Relaxed surfaces of Ca3Sc2Zn3S9 (C2/c)

Miller indices refer to the conventional cell with roughly a = 11.4 Å, b = 12.3 Å, c = 12.4 Å, beta = 127.9°. A slab's termination, or an adsorbate's site, needn't be the most stable one. Unless it was free, the lattice is the bulk crystal's, which may come from another functional.

A (110) slab (12 Ca, 36 S, 8 Sc and 12 Zn atoms), relaxed in r2SCAN with the first 34 atoms held:
68
Lattice="8.5356 0 0 -3.3688 11.5052 0 0 0 29.7394" pbc="T T F"
S 1.738 7.529 11.747
S 0.858 3.825 11.814
Ca 6.459 3.637 12.058
S 4.122 1.963 12.205
Sc 1.68 1.266 12.431
Zn 3.168 3.985 12.449
S 7.708 0.482 12.512
Sc 4.223 7.036 12.462
Zn 5.432 9.881 12.699
S 6.626 6.429 12.873
S -0.876 10.351 12.895
Ca 1.968 10.239 12.967
Ca 0.439 5.519 14.194
S 4.121 8.876 14.226
S 3.341 5.378 14.252
Zn 5.657 5.503 14.737
S 1.486 1.825 14.873
S 6.906 3.581 14.866
Zn -0.634 11.408 15.002
S 5.05 0.028 15.487
S 0.901 8.035 15.513
Ca 4.583 11.392 15.545
S 5.899 6.56 16.844
Ca 3.054 6.672 16.773
S -1.603 10.482 16.866
Zn -0.409 7.029 17.041
S 0.684 4.923 17.227
Zn 5.223 1.42 17.291
Sc 6.712 4.14 17.308
Sc 0.8 9.874 17.277
S 4.269 3.443 17.534
Ca 1.933 1.769 17.681
S 7.533 1.581 17.925
S 3.285 9.382 17.993
S -1.313 8.857 7.506
Zn 0.278 7.392 7.872
S 2.584 7.316 8.061
S 2.146 3.698 8.214
Ca 5.506 6.965 8.576
Ca 3.985 2.025 9.444
S 6.816 2.321 9.414
Zn 0.498 2.775 9.366
S -0.635 5.908 9.36
Sc 1.771 5.553 9.837
S 1.487 0.59 9.887
Zn 2.634 8.638 9.91
S 1.786 10.769 10.021
Sc 7.547 0.076 10.126
Ca -0.756 9.478 10.122
S 4.966 8.943 10.55
S 4.255 5.175 10.653
S 4.136 0.231 19.086
S 0.057 7.968 19.189
Sc 0.845 5.329 19.614
Ca 5.779 7.433 19.618
S 3.237 6.141 19.718
Zn 2.389 8.273 19.83
S 6.905 4.815 19.852
Sc 3.252 11.358 19.902
S 1.576 3.085 20.325
Ca 4.407 3.38 20.296
Zn -0.642 2.63 20.373
S -2.878 11.003 20.38
Ca -0.483 9.946 21.163
S 6.245 1.707 21.526
S 2.439 9.595 21.678
Zn 4.745 9.518 21.867
S -2.2 8.054 22.234

A (110) slab (12 Ca, 36 S, 8 Sc and 12 Zn atoms), relaxed in r2SCAN with the first 30 atoms held:
68
Lattice="8.5356 0 0 -3.3688 11.5052 0 0 0 29.2606" pbc="T T F"
S 0.858 3.825 11.95
S 1.738 7.529 11.882
Ca 6.459 3.637 12.193
S 4.122 1.963 12.34
S 7.708 0.482 12.648
Sc 1.68 1.266 12.567
Zn 3.168 3.985 12.584
Sc 4.223 7.036 12.598
Zn 5.432 9.881 12.834
S 6.626 6.429 13.009
S -0.876 10.351 13.031
Ca 1.968 10.239 13.102
Ca 0.439 5.519 14.329
S 3.341 5.378 14.388
S 4.121 8.876 14.362
Zn 5.657 5.503 14.873
S 1.486 1.825 15.008
S 6.906 3.581 15.002
Zn -0.634 11.408 15.137
S 5.05 0.028 15.623
S 0.901 8.035 15.649
Ca 4.583 11.392 15.681
Ca 3.054 6.672 16.908
S 5.899 6.56 16.979
S -1.603 10.482 17.001
Zn -0.409 7.029 17.176
Zn 5.223 1.42 17.426
Sc 6.712 4.14 17.444
S 0.684 4.923 17.362
Sc 0.8 9.874 17.412
Zn 7.384 1.401 7.632
S -1.198 8.944 7.641
S 4.309 10.839 7.55
Zn 0.359 7.457 7.965
S 2.643 7.293 8.186
S 2.101 3.664 8.353
Ca 5.555 7.089 8.609
S 6.848 2.497 9.451
S -0.606 6.053 9.531
Ca 3.936 1.94 9.595
Zn 0.655 2.745 9.776
Sc 1.803 5.582 9.943
Zn 2.638 8.643 10.025
Sc 4.238 11.337 10.046
S 1.542 0.569 10.092
S 1.758 10.75 10.277
Ca -0.67 9.281 10.359
S 4.989 8.889 10.7
S 4.258 5.171 10.785
S 4.253 3.474 17.635
Ca 1.839 1.778 17.971
S 7.479 1.625 18.113
S 3.223 9.434 18.142
Ca 5.729 8.672 18.882
S 4.154 0.279 19.169
S -0.034 8.053 19.316
Sc 0.832 5.344 19.752
S 3.184 6.227 19.82
S 6.904 4.893 19.967
Zn 2.342 8.312 20.097
Sc 3.267 11.308 20.294
Ca 4.404 3.582 20.403
Zn -0.744 2.762 20.467
S 1.543 3.093 20.507
S -2.89 10.673 20.653
Ca -0.308 10.335 21.141
S 6.198 1.791 21.687
S 2.205 9.667 21.854

A (11-1) slab (12 Ca, 36 S, 8 Sc and 12 Zn atoms), relaxed in r2SCAN:
68
Lattice="8.5356 0 0 -2.4905 10.3525 0 0 0 30.1407" pbc="T T F"
S 5.572 4.692 7.461
S 0.236 9.376 7.485
Zn 3.701 0.965 7.954
S 4.988 8.208 8.121
S 6 1.022 8.221
Ca 0.299 0.24 8.289
S 1.8 6.304 8.271
Ca -1.104 6.613 8.392
Zn 4.091 6.051 8.454
Sc 2.527 8.64 8.482
S 2.672 2.54 9.057
Sc 5.199 3.34 9.459
S -0.868 3.912 10.151
Zn 6.217 0.356 10.469
S 4.303 5.332 10.886
S 2.278 9.004 10.891
S -0.04 0.414 11.013
Ca 1.488 5.604 10.972
S -0.759 7.351 11.122
Ca 2.764 0.92 11.317
Zn 6.512 5.507 11.408
S 5.257 2.003 11.866
Sc 7.728 2.533 12.336
S 1.676 3.208 12.617
Zn -2.281 10.032 13.243
Ca 2.961 9.736 13.602
Ca 4.018 4.537 13.684
S 6.938 4.748 13.702
Sc -0.837 7.351 13.658
S 0.035 9.799 13.667
S 1.68 6.558 13.82
S 5.279 8.062 13.852
Zn 0.717 4.458 14.237
S 7.548 1.169 14.49
S 4.398 2.389 15.651
Zn 0.203 9.453 15.904
S 4.177 5.848 16.289
S -0.76 7.353 16.321
S 2.517 9.162 16.439
S 0.885 4.112 16.473
Ca 6.495 4.174 16.538
Sc 1.757 6.56 16.483
Ca 5.437 9.374 16.457
Zn 3.201 3.879 16.898
S 1.735 0.35 17.524
Sc 4.218 1.026 17.805
S 6.689 1.555 18.274
Zn 2.944 8.404 18.732
Ca 0.646 2.638 18.824
S 1.679 6.56 19.018
S 3.451 3.144 19.127
S 7.177 4.907 19.25
Ca -0.568 8.307 19.169
S 5.152 8.579 19.254
Zn 5.729 3.202 19.672
S 1.788 9.999 19.99
Sc 6.747 0.218 20.682
S 0.738 1.019 21.084
Sc 6.928 5.271 21.658
Ca 2.024 7.298 21.749
Zn 5.364 7.859 21.687
S 5.946 2.536 21.92
Ca 3.112 3.318 21.851
S -0.88 7.607 21.87
S 4.468 5.703 22.019
Zn -0.29 2.594 22.187
S 0.684 4.535 22.655
S 3.883 9.219 22.679

A (22-1) slab (18 Ca, 54 S, 12 Sc and 18 Zn atoms), relaxed in r2SCAN with the first 40 atoms held:
102
Lattice="8.5356 0 0 2.6763 20.1743 0 0 0 27.262" pbc="T T F"
Zn 2.733 4.527 11.218
S 3.535 19.476 11.196
Ca 9.135 19.212 11.354
Ca 7.978 4.709 11.709
Zn 5.844 19.394 11.845
S 5.043 4.445 11.867
S 6.946 11.334 11.977
S 1.779 6.321 12.183
Sc 4.221 7.052 12.227
S 6.729 7.811 12.437
S 1.738 2.775 12.485
S 3.408 9.475 12.678
Ca 9.099 9.605 12.652
Zn 5.411 14.661 12.732
Sc 4.223 2.055 12.972
Zn 5.636 9.84 13.032
S 6.626 1.34 13.132
Ca 2.093 14.448 13.232
S 7.727 14.6 13.23
S 4.162 16.497 13.314
S 9.582 18.135 13.949
Ca 0.439 0.011 14.03
S 6.017 20.032 14.032
S 4.442 13.118 14.13
Zn 5.432 4.618 14.23
Sc 6.845 12.403 14.291
Zn 8.333 19.972 14.53
Ca 1.968 4.853 14.61
S 7.659 4.983 14.584
S 4.339 6.647 14.825
S 9.33 11.683 14.777
Sc 6.846 7.406 15.035
S 9.289 8.137 15.079
S 4.121 3.124 15.285
S 6.025 10.013 15.395
Zn 7.9 15.238 15.417
Ca 3.09 9.749 15.553
Ca 4.609 15.421 15.908
Zn 8.335 9.931 16.044
S 10.209 15.157 16.066
S 2.113 0.395 7.837
S 2.503 13.973 7.756
Ca 5.441 13.75 7.878
S 7.696 15.732 7.879
S 4.046 17.035 8.247
S 7.746 12.225 8.313
Sc 10.027 16.416 8.302
Ca 6.632 18.282 8.264
S 9.428 18.908 8.427
Zn 3.143 19.173 8.406
Zn 9.076 4.183 8.753
S 4.11 11.038 8.751
Sc 1.617 11.783 8.854
S 2.752 3.802 9.006
S 8.222 6.15 9.148
Ca 5.317 3.069 9.411
Ca 6.646 10.11 9.529
S 7.917 2.488 9.68
Zn 1.616 7.203 9.747
S 3.963 7.354 9.717
S 9.454 9.448 9.838
Sc 1.755 1.512 9.977
Zn 2.897 14.16 10.017
Zn 3.302 9.539 10.246
Ca 7.964 14.297 10.359
S 5.123 14.463 10.47
S 4.231 0.956 10.632
S 10.258 16.125 10.763
Sc 4.282 16.919 10.854
S 6.752 17.57 10.92
S 10.167 12.632 11.147
S 0.901 1.826 16.115
S 6.992 17.062 16.342
Sc 9.462 17.713 16.408
S 3.486 18.507 16.499
S 6.837 13.502 16.63
S 8.621 20.17 16.792
Ca 3.104 0.161 16.903
Zn 7.766 4.919 17.016
Zn 8.171 0.298 17.245
Sc 9.313 12.946 17.285
S 1.614 5.01 17.424
S 7.104 7.105 17.546
Zn 9.451 7.255 17.515
S 3.151 11.97 17.582
Ca 4.421 4.348 17.733
Ca 5.751 11.389 17.851
S 2.846 8.308 18.114
S 8.316 10.656 18.256
Sc 0.915 2.675 18.408
S 6.958 3.42 18.511
Zn 1.992 10.276 18.509
S 4.316 15.725 18.835
S 3.322 2.233 18.949
Zn 2.065 15.459 18.856
Ca 7.112 16.351 18.998
S 9.698 17.597 19.015
Sc 3.717 18.216 18.96
Ca 5.626 0.708 19.384
S 8.954 14.063 19.425
S 6.048 18.901 19.383
S 8.565 0.485 19.506

A (111) slab (18 Ca, 54 S, 12 Sc and 18 Zn atoms), relaxed in r2SCAN with the first 38 atoms held:
102
Lattice="8.5356 0 0 4.2886 17.3705 0 0 0 29.0543" pbc="T T F"
S 5.147 3.54 11.75
Zn 3.168 8.825 11.791
Zn 6.102 1.604 12.387
S 4.122 6.89 12.427
Ca 2.811 2.086 12.593
Ca 8.975 10.954 12.721
S 3.341 10.851 12.834
S 9.437 13.792 12.85
S 8.411 2.019 12.893
Sc 1.68 6.355 12.928
S 6.933 16.581 13.038
Zn 5.657 11.17 13.22
S 7.708 5.68 13.333
Sc 9.336 16.205 13.668
S 6.906 9.484 14.152
Zn 8.801 3.851 14.395
S 2.493 4.36 14.374
S 5.107 1.317 14.53
Ca 5.337 4.288 14.486
S 11.82 16.063 14.525
Ca 11.59 13.091 14.568
S 5.899 13.02 14.681
Zn 8.126 13.529 14.66
S 10.022 7.896 14.902
Sc 7.592 1.174 15.387
S 9.219 11.7 15.721
Zn 2.735 6.21 15.834
S 1.459 0.798 16.016
Sc 6.712 11.025 16.127
S 7.49 3.588 16.204
S 5.05 6.529 16.22
S 8.516 15.361 16.161
Ca 7.952 6.425 16.333
Ca 5.581 15.294 16.461
S 4.269 10.49 16.627
Zn 10.826 15.775 16.668
Zn 5.223 8.554 17.263
S 11.78 13.84 17.304
S 9.586 10.624 6.906
S 4.8 0.472 7.207
S 4.857 16.163 7.279
S 3.878 4.138 7.739
Zn 11.24 11.815 7.758
S 10.26 6.999 7.931
S 4.897 12.302 7.952
Zn 5.319 2.552 8.098
Sc 7.054 16.818 8.089
Ca 1.576 3.16 8.575
Ca 11.257 17.184 8.618
Ca 7.78 12.008 8.672
Zn 5.19 14.465 8.825
Sc 10.334 9.22 8.912
S 7.425 2.515 9.085
S 7.661 14.764 9.251
Ca 3.943 6.133 9.549
Zn 8.993 6.515 9.669
S 4.152 9.149 9.654
S 6.769 6.18 9.791
S 10.217 11.697 9.97
S 2.155 0.795 10.067
Sc 4.165 11.776 10.444
S 1.484 4.679 10.873
S 4.173 14.245 10.872
Zn 7.829 16.326 10.947
Sc 7.452 4.216 11.108
S 6.632 11.153 11.093
S 9.393 8.396 11.282
S 10.169 16.979 11.305
Ca 6.486 8.195 11.706
Ca 4.457 16.652 11.981
Ca 3.935 0.728 17.073
Ca 10.441 9.185 17.349
S 6.758 0.4 17.75
S 7.534 8.984 17.772
Sc 9.475 13.164 17.946
S 1.759 6.227 17.961
Zn 0.563 1.054 18.107
S 4.218 3.135 18.182
S 6.907 12.701 18.182
Sc 4.227 5.604 18.611
S 6.236 16.585 18.987
S 6.71 5.682 19.084
S 10.158 11.2 19.264
S 4.24 8.231 19.401
Zn 7.934 10.865 19.385
Ca 4.448 11.246 19.505
S 0.731 2.616 19.803
S 9.502 14.864 19.969
Sc 6.593 8.16 20.142
Zn 3.202 2.915 20.23
Ca 5.67 0.195 20.437
Ca 9.147 5.372 20.383
Ca 6.816 14.22 20.479
Sc 1.337 0.562 20.965
Zn 11.608 14.828 20.956
S 3.494 5.078 21.102
S 6.667 10.38 21.123
Zn 5.687 5.564 21.296
S 4.514 13.242 21.315
S 3.534 1.216 21.775
S 12.127 16.908 21.847
S 7.341 6.756 22.149
